Relaxed structures: amorphous Zr21Si10Te69 oxide

A learned potential made each cell by melting and quenching, and DFT then relaxed it at 0 K.

A cell of the glass, with its volume free (O66Si3Te23Zr7), relaxed in r2SCAN+rVV10:
99
Lattice="11.5157 0 0 0 11.5157 0 0 0 11.5157" pbc="T T T"
O 0.531 1.439 0.041
O 0.675 4.533 0.041
Te 8.065 6.809 0.001
O 8.863 8.783 0.011
Te 4.529 3.228 0.154
O 3.21 9.421 0.173
O 3.423 1.651 0.307
Zr 2.502 5.608 0.291
Te 10.696 8.832 0.745
Te 6.963 10.414 0.812
Zr 11.234 3.088 1.161
O 10.419 10.675 1.338
O 3.997 4.312 1.537
O 7.593 2.782 1.649
O 5.682 11.467 1.69
O 7.914 6.688 1.852
O 1.08 9.24 1.948
Te 2.934 9.065 2.007
O 1.459 3.035 2.183
O 9.869 4.189 2.225
O 2.202 6.221 2.198
O 7.278 9.257 2.196
Te 0.286 0.029 2.441
O 10.183 8.206 2.403
O 3.08 10.865 2.478
O 10.626 1.519 2.614
Te 8.104 4.208 2.857
Zr 4.611 0.268 3.511
O 3.67 2.053 3.503
Zr 8.458 8.058 3.478
Te 8.165 0.823 3.643
Si 2.238 2.812 3.562
Si 1.97 5.853 3.744
O 5.068 9.682 3.852
O 0.398 6.123 4.083
O 11.438 10.78 4.114
O 8.199 2.83 4.179
O 2.406 4.332 4.214
O 9.151 6.058 4.158
O 8.452 10.269 4.24
O 6.437 0.74 4.378
O 1.271 1.918 4.543
O 2.886 6.794 4.72
Si 10.555 5.634 4.813
O 6.845 7.813 4.808
O 10.656 4.032 5.031
O 9.37 0.886 5.139
O 9.695 8.368 5.268
O 3.682 11.191 5.348
Te 5.961 9.322 5.428
Zr 11.05 2.191 5.552
Zr 10.037 10.431 5.57
Te 2.628 8.503 5.661
Te 4.881 3.907 6.104
O 4.427 8.435 6.264
O 10.671 6.176 6.402
O 4.528 1.882 6.559
Te 2.917 0.512 6.841
O 5.313 5.786 6.785
O 11.226 0.364 6.85
O 11.266 9.065 6.946
O 0.846 2.965 7.027
Te 1.589 4.68 7.056
O 1.965 7.587 7.164
Te 9.817 7.711 7.154
O 2.172 10.121 7.209
O 8.78 10.178 7.18
O 6.26 3.469 7.287
O 6.918 0.533 7.42
O 9.824 2.334 7.419
O 3.403 4.063 7.352
Te 8.795 4.021 7.751
O 4.28 11.472 8.125
O 7.713 5.859 8.345
Te 5.536 1.463 8.42
Te 1.009 9.032 8.497
Te 10.86 0.957 8.649
Te 5.874 5.699 8.617
Te 7.692 10.746 8.679
O 1.379 5.072 8.827
O 11.027 7.532 8.811
O 10.108 4.727 8.87
O 5.696 7.559 8.986
O 7.876 3.101 9.117
O 2.092 1.429 9.206
O 0.066 10.631 9.22
O 9.117 0.334 9.316
O 6.374 0.307 9.845
Zr 11.389 5.769 10.086
Te 4.391 8.471 10.321
O 3.454 4.19 10.496
Te 2.075 0.639 10.856
O 1.371 6.932 10.851
Te 7.91 2.885 11.147
O 9.761 2.845 11.221
O 4.176 6.879 11.246
O 7.529 4.747 11.35
O 9.888 6.361 11.392
O 5.92 9.045 11.35

A cell of the glass, with its volume free (O68Si4Te23Zr7), relaxed in r2SCAN+rVV10:
102
Lattice="11.742 0 0 0 11.742 0 0 0 11.742" pbc="T T T"
O 0.048 4.774 0.135
O 1.593 9.399 0.513
Te 9.259 7.128 0.704
O 5.665 2.507 0.795
O 11.325 2.575 0.85
Zr 10.923 0.469 0.93
O 2.565 6.928 1.039
O 8.918 11.297 0.951
O 6.173 11.558 1.214
O 4.164 4.714 1.276
O 1.198 0.642 1.514
O 7.675 6.366 1.548
Te 4.333 6.513 1.604
Te 1.06 8.001 1.634
O 11.068 10.2 1.845
O 10.233 6.02 1.858
Zr 11.288 4.277 2.178
Zr 5.707 1.419 2.458
O 7.687 1.683 2.823
O 9.129 8.342 2.752
O 10.357 0.932 2.868
O 0.908 5.57 3.013
O 4.549 9.018 2.983
O 3.446 1.357 3.116
O 1.033 2.987 3.105
O 9.697 3.57 3.236
Te 1.563 1.165 3.28
O 2.065 8.741 3.27
Te 9.906 9.958 3.27
O 6.608 4.837 3.471
Te 7.909 6.333 3.504
O 3.799 6.434 3.476
Te 6.199 9.716 3.51
O 5.415 11.534 3.699
O 6.55 7.546 3.751
Te 9.122 1.946 4
O 5.417 2.509 4.238
O 11.33 9.157 4.266
Te 3.303 8.105 4.495
Te 1.79 4.998 4.6
Te 6.239 4.034 5.192
Zr 4.377 0.921 5.256
O 11.738 4.837 5.347
O 2 6.758 5.276
O 7.856 3.148 5.366
O 5.958 9.487 5.357
O 3.245 11.03 5.469
O 2.572 2.052 5.651
Si 11.738 9.596 5.796
O 7.254 5.744 5.87
O 0.173 11.207 5.948
O 6.283 0.397 6.094
O 1.541 9.202 6.317
O 10.665 8.896 6.725
O 8.245 10.116 6.799
O 2.49 4.439 6.924
Te 10.937 4.309 7.04
Te 2.034 10.978 7.004
Te 6.449 10.523 7.083
O 0.315 2.814 7.233
Te 6.911 7.043 7.221
O 4.42 1.67 7.286
Te 2.406 2.613 7.465
O 8.725 7.011 7.649
O 11.677 5.7 8.038
O 4.395 7.57 7.966
O 3.495 10.148 8.029
Te 6.227 1.957 8.242
Zr 9.439 8.902 8.229
O 6.43 5.722 8.55
O 6.719 0.192 8.635
O 0.64 10.479 8.715
Te 2.964 5.599 8.783
O 3.963 3.986 8.899
Si 3.797 8.77 8.855
O 7.404 8.827 9.024
O 8.158 2.578 9.09
Te 11.071 0.156 9.284
O 9.635 10.693 9.259
O 10.457 3.958 9.54
O 10.9 8.028 9.46
O 2.388 8.365 9.593
O 5.44 1.979 9.994
O 1.592 4.888 10.01
O 4.931 9.193 10.002
O 0.863 2.056 10.107
Si 5.833 5.912 10.064
Zr 11.294 5.956 10.101
O 4.229 6.092 10.3
Si 6.447 8.725 10.304
Zr 0.738 9.125 10.391
Te 9.14 3.092 10.565
O 9.894 1.312 10.813
O 6.211 4.513 10.84
O 6.515 7.172 10.822
O 9.397 5.939 10.963
O 11.61 11.122 10.967
Te 4.71 3.37 11.19
Te 1.202 3.231 11.464
O 0.188 7.386 11.543
O 7.119 9.558 11.542
Te 7.437 11.45 11.598

A cell of the glass, with its volume free (O66Si3Te23Zr7), relaxed in r2SCAN+rVV10:
99
Lattice="11.4229 0 0 0 11.4229 0 0 0 11.4229" pbc="T T T"
O 4.968 1.013 0.238
O 10.265 1.339 0.276
Te 5.958 2.959 0.292
Zr 2.091 9.823 0.262
O 4.23 3.598 0.544
Te 10.541 8.087 0.561
O 6.265 9.806 0.678
O 8.897 5.904 0.895
O 6.429 4.82 0.975
Te 3.461 6.724 1.13
O 9.319 10.42 1.096
O 3.616 10.558 1.415
O 2.062 7.986 1.491
Te 6.489 8.035 1.512
Si 4.349 0.506 1.717
O 10.814 3.236 1.728
Te 2.919 3.554 2.103
Te 8.001 4.834 2.097
Zr 7.52 11.071 2.149
O 3.296 1.646 2.234
O 0.996 10.251 2.154
O 8.738 1.298 2.534
O 5.701 0.408 2.635
Te 10.598 1.587 2.62
O 4.969 7.944 2.564
O 7.608 9.064 2.689
O 7.376 6.203 3.215
O 4.268 3.956 3.349
O 1.569 3.308 3.633
Te 0.994 9.176 3.656
O 2.833 8.791 4.193
O 10.388 2.564 4.3
O 7.944 10.735 4.507
O 8.584 4.441 4.742
Te 8.82 8.851 4.876
O 0.927 10.566 4.884
O 1.585 6.353 4.969
Te 3.303 7.048 4.97
O 3.311 0.627 5.134
O 7.904 1.942 5.135
Si 9.109 3.01 5.213
O 7.195 8.006 5.15
Te 4.66 3.218 5.319
Te 1.214 3.813 5.383
O 5.723 4.743 5.379
Zr 7.373 5.939 5.456
Te 4.575 10.694 5.451
O 9.377 6.886 5.724
O 5.831 0.751 5.763
O 3.064 4.179 5.908
O 1.202 2.086 5.999
Te 7.652 0.293 6.177
Zr 1.71 0.217 6.544
O 11.379 8.425 6.57
O 8.974 9.582 6.642
O 9.739 3.07 6.734
O 3.401 7.793 6.666
O 6.375 10.074 6.771
Te 10.81 6.643 7.039
O 11.024 11.378 6.999
O 6.092 6.818 7.076
O 3.598 10.495 7.06
O 4.952 3.055 7.372
O 7.888 4.992 7.423
Te 10.92 9.784 7.931
O 7.454 2.369 8.08
Te 7.031 8.896 8.135
O 1.422 9.915 8.08
O 2.016 1.203 8.32
Te 8.905 3.61 8.366
O 9.742 7.36 8.404
Si 5.856 2.329 8.485
O 1.504 6.978 8.512
Zr 3.162 8.809 8.497
Te 5.963 5.676 8.56
O 10.282 4.875 8.743
O 5.54 0.826 8.874
O 5.292 9.096 9.018
O 4.114 6.481 9.051
O 9.85 2.252 9.337
Te 2.412 5.552 9.301
O 7.506 10.334 9.319
O 6.995 6.782 9.684
O 5.604 3.229 9.868
O 8.146 4.3 9.982
O 3.548 10.826 10.003
Te 2.606 1.22 10.06
Zr 9.1 6.239 10.109
Zr 5.663 10.836 10.305
O 2.754 8.465 10.368
O 1.094 2.881 10.583
O 10.965 6.565 10.921
Te 9.269 11.278 10.851
O 1.322 0.224 10.973
Te 10.75 3.138 11.01
O 8.949 8.214 10.95
O 0.076 9.343 10.999
O 2.288 5.681 11.159
O 7.557 0.521 11.384

A cell of the glass, with its volume free (O66Si3Te23Zr7), relaxed in r2SCAN+rVV10:
99
Lattice="11.5049 0 0 0 11.5049 0 0 0 11.5049" pbc="T T T"
Zr 9.756 10.984 0.044
Te 8.397 2.501 0.114
O 8.834 5.194 0.17
O 5.593 5.572 0.193
O 0.12 5.607 0.623
O 1.977 3.46 0.656
Te 0.183 3.649 0.776
Te 9.982 6.572 0.826
O 5.02 10.049 0.935
Te 4.219 4.648 1.096
O 11.054 9.763 1.112
O 3.738 1.529 1.335
Te 5.528 0.248 1.616
O 7.281 2.65 1.624
O 3.043 6.114 1.718
O 9.448 0.382 1.91
O 1.982 10.706 2.326
Te 3.259 7.895 2.389
O 1.174 8.061 2.417
Te 6.984 7.613 2.525
O 7.609 5.844 2.635
O 5.15 4.321 2.655
O 0.483 3.637 2.792
O 5.19 7.231 2.81
Te 0.384 9.75 2.785
O 6.922 10.908 2.77
Te 2.705 1.107 2.857
O 4.346 0.029 3.226
Zr 7.14 3.945 3.302
Te 8.448 0.414 3.492
O 9.113 3.408 3.653
O 10.519 5.589 3.866
O 11.009 1.488 4.152
O 6.358 2.124 4.182
O 9.149 10.383 4.247
O 3.591 2.358 4.258
Te 10.881 3.648 4.313
O 3.017 7.322 4.253
O 7.367 8.036 4.285
O 10.426 8.199 4.423
O 6.463 4.759 5.045
Si 10.773 6.728 4.963
Te 4.977 1.613 5.33
Te 4.66 5.096 5.561
O 0.754 6.531 5.61
Zr 8.748 8.778 5.601
Te 11.324 0.504 5.764
O 1.735 0.557 5.751
O 1.537 9.294 5.784
Te 2.27 7.613 5.996
O 5.194 6.84 6.056
O 9.657 6.694 6.198
O 7.132 10.229 6.284
O 8.619 1.174 6.521
O 4.99 3.12 6.527
O 9.594 4.071 6.678
O 4.167 9.684 6.734
O 10.95 2.041 6.843
Te 8.229 5.529 7.011
O 7.605 7.703 7.049
O 9.738 9.772 7.12
Zr 2.522 10.728 7.224
Si 9.157 2.58 7.328
O 3.557 5.203 7.262
Zr 5.691 8.442 7.255
O 6.089 0.863 7.721
Te 7.669 11.356 7.703
O 7.634 3.158 7.777
O 0.492 10.976 7.832
Si 10.889 9.865 8.246
O 3.179 0.681 8.401
O 0.097 8.395 8.365
Zr 5.863 2.695 8.727
O 4.734 7.407 8.72
O 5.854 4.942 8.806
O 8.602 5.755 8.83
O 9.619 2.208 8.923
O 1.999 6.613 8.888
O 6.681 9.525 8.89
O 2.5 9.355 8.999
Te 3.963 5.68 9.053
O 3.922 3.218 9.189
Te 11.468 1.946 9.37
Te 8.23 8.598 9.739
O 10.258 10.326 9.653
Te 1.324 8.056 9.835
Te 3.273 1.545 10.118
O 0.135 3.644 10.118
O 5.13 1.271 10.293
Zr 7.21 5.429 10.347
O 7.074 3.28 10.478
O 7.085 7.408 10.628
Te 4.13 9.73 10.587
O 10.12 7.506 10.766
O 10.984 1.104 11.007
O 2.966 11.146 10.965
O 8.059 0.75 11.106
O 8.254 9.638 11.305
O 3.185 8.309 11.375

A cell of the glass, with its volume free (O68Si4Te23Zr7), relaxed in r2SCAN+rVV10:
102
Lattice="11.6572 0 0 0 11.6572 0 0 0 11.6572" pbc="T T T"
O 4.126 4.648 0.221
O 4.245 8.365 0.192
Te 10.714 9.348 0.237
O 0.063 1.777 0.321
O 8.82 1.78 0.266
Zr 10.227 3.207 0.66
O 6.845 11.534 0.679
O 0.414 4.345 0.966
O 9.163 8.553 0.988
Te 1.705 2.162 1.117
Te 5.463 3.401 1.057
Te 4.963 11.214 1.233
O 0.487 8.51 1.291
Te 8.437 6.764 1.528
O 10.781 10.761 1.48
O 2.177 0.261 1.591
O 6.369 4.796 1.89
Te 4.414 7.356 2.015
O 6.999 7.606 2.376
O 9.521 3.696 2.494
O 2.499 7.401 2.471
O 5.137 0.626 2.694
O 3.704 3.451 2.658
Si 1.259 8.469 2.731
O 7.049 2.411 2.786
O 4.796 8.988 2.804
O 1.06 2.062 2.893
O 9.828 6.824 2.903
Si 10.286 10.917 3.033
O 9.169 0.385 3.101
O 1.941 9.875 3.15
Te 1.773 0.147 3.486
Te 7.943 3.902 3.52
O 6.943 10.316 3.487
O 9.976 9.478 3.671
Zr 7.251 0.566 3.796
O 0.263 7.909 3.877
O 11.594 11.505 3.87
O 4.844 6.74 4.076
Si 10.171 7.898 4.094
Zr 6.33 8.688 4.334
Te 4.027 3.65 4.479
O 2.871 5.094 4.819
O 8.455 7.916 4.765
O 8.389 2.746 5.013
O 2.739 2.41 5.159
O 5.931 0.843 5.336
Te 11.648 5.253 5.313
Te 3.374 7.128 5.295
O 10.474 6.82 5.455
O 8.525 0.086 5.643
O 4.412 8.769 5.641
O 8.034 5.332 5.762
Te 10.037 1.16 5.942
O 6.442 7.463 6.229
O 6.648 9.937 6.191
O 10.601 4.141 6.326
Te 8.277 7.057 6.5
O 1.062 5.955 6.692
O 9.851 9.024 6.786
Te 6.442 0.022 6.944
O 3.856 6.52 7.031
O 10.954 11.486 7.02
Zr 8.509 3.791 7.059
Te 2.54 1.892 7.16
O 4.364 2.403 7.154
O 9.347 1.952 7.501
Te 0.223 7.993 7.536
O 4.691 11.052 7.462
Zr 5.357 8.8 7.564
O 6.697 3.238 7.681
O 2.01 3.575 7.692
Te 9.842 10.269 8.144
O 10.727 6.782 8.321
Si 5.33 2.892 8.4
Zr 2.443 5.514 8.378
O 8.601 5.116 8.493
O 1.633 7.451 8.691
O 11.462 9.503 8.839
O 6.774 9.967 8.813
O 6.357 7.473 8.915
O 4.544 4.252 8.978
O 3.957 8.926 9.042
O 2.798 1.165 9.128
O 5.457 1.633 9.393
O 8.967 8.393 9.484
Te 4.19 0.065 9.763
O 1.145 4.914 9.947
Zr 9.495 6.179 9.875
O 3.508 6.308 9.952
Te 7.207 8.611 10.186
Te 5.213 5.413 10.436
Te 2.849 8.623 10.506
O 2.699 10.518 10.707
Te 7.945 0.536 10.886
O 9.163 10.794 10.907
O 6.316 3.784 10.973
O 9.732 4.477 10.989
O 7.848 6.78 11.086
O 11.087 6.757 11.214
O 4.292 0.896 11.628
Te 1.029 5.812 11.581

A cell of the glass, with its volume free (O66Si3Te23Zr7), relaxed in r2SCAN+rVV10:
99
Lattice="11.6075 0 0 0 11.6075 0 0 0 11.6075" pbc="T T T"
Te 1.421 7.559 0.067
O 4.935 8.466 0.068
O 0.377 1.793 0.166
O 8.285 3.051 0.321
O 2.485 3.632 0.446
Te 9.81 9.338 0.448
O 5.518 3.73 0.61
Te 2.158 1.845 0.813
Te 9.059 4.696 0.817
O 4.506 6.001 1.214
O 5.635 1.206 1.286
Si 4.318 7.631 1.311
O 11.474 9.104 1.401
O 2.726 8.054 1.549
O 9.304 7.53 1.772
O 9.477 10.537 2.134
O 7.288 5.332 2.152
Te 5.964 11.269 2.29
Te 5.693 4.431 2.421
O 1.846 2.3 2.633
O 0.352 0.102 2.685
O 9.957 3.564 2.684
O 5.152 8.026 2.672
Te 10.958 10.154 3.239
O 4.313 11.277 3.155
O 6.66 2.998 3.287
Te 8.353 7.474 3.359
O 6.839 0.476 3.777
O 1.379 5.33 3.795
Te 1.561 7.445 3.945
Te 0.792 1.489 4.109
O 9.443 6.069 4.171
O 3.389 6.842 4.171
Si 4.866 7.605 4.245
Te 9.175 4.099 4.265
O 9.244 8.799 4.328
O 2.162 9.225 4.378
Te 2.78 4.428 4.647
O 5.858 6.414 4.749
O 2.057 0.352 4.814
Te 5.867 1.813 4.796
O 10.252 11.353 4.894
O 4.884 8.966 5.08
Zr 3.534 10.525 5.063
O 1.835 2.905 5.233
O 10.665 3.813 5.33
O 5.13 0.223 5.85
O 7.453 1.936 5.76
O 1.104 7.251 5.777
Te 8.699 11.189 6.04
O 2.751 5.173 6.347
Te 11.036 8.842 6.496
O 6.76 4.422 6.654
Te 6.862 6.279 6.657
O 3.288 10.504 7.134
O 9.242 0.923 7.239
Te 11.196 2.954 7.244
O 9.408 9.74 7.158
O 5.107 6.75 7.268
O 0.325 4.618 7.597
Zr 1.475 6.229 7.585
O 0.478 9.961 7.572
O 5.629 2.12 7.723
Zr 7.74 2.637 7.748
O 11.086 7.437 7.717
Zr 4.847 0.043 7.939
O 9.508 3.57 7.85
O 6.868 11.116 7.98
O 3.217 1.389 8.129
Te 4.014 3.069 8.128
O 2.616 7.951 8.163
O 7.51 6.248 8.548
Zr 2.048 9.974 8.788
O 3.291 5.524 8.865
Te 4.249 7.18 8.99
O 0.232 2.44 9.056
O 7.872 1.467 9.445
O 4.099 10.092 9.429
O 7.02 3.738 9.499
Te 7.966 11.099 9.611
O 0.747 6.287 9.671
O 1.312 0.04 9.766
Si 7.045 5.332 9.807
Te 10.467 6.193 9.75
O 5.349 0.565 10.033
O 4.32 3.137 9.982
Te 11.3 0.892 10.152
O 5.513 5.769 10.166
O 6.664 9.659 10.178
O 1.729 9.039 10.619
O 10.55 7.761 10.822
O 8.064 5.707 11.008
O 2.993 6.691 10.98
Te 5.126 10.384 11.008
O 10.661 10.718 11.045
Zr 6.644 2.059 11.133
Zr 3.917 4.834 11.146
O 10.596 4.824 11.127
O 7.501 0.13 11.422
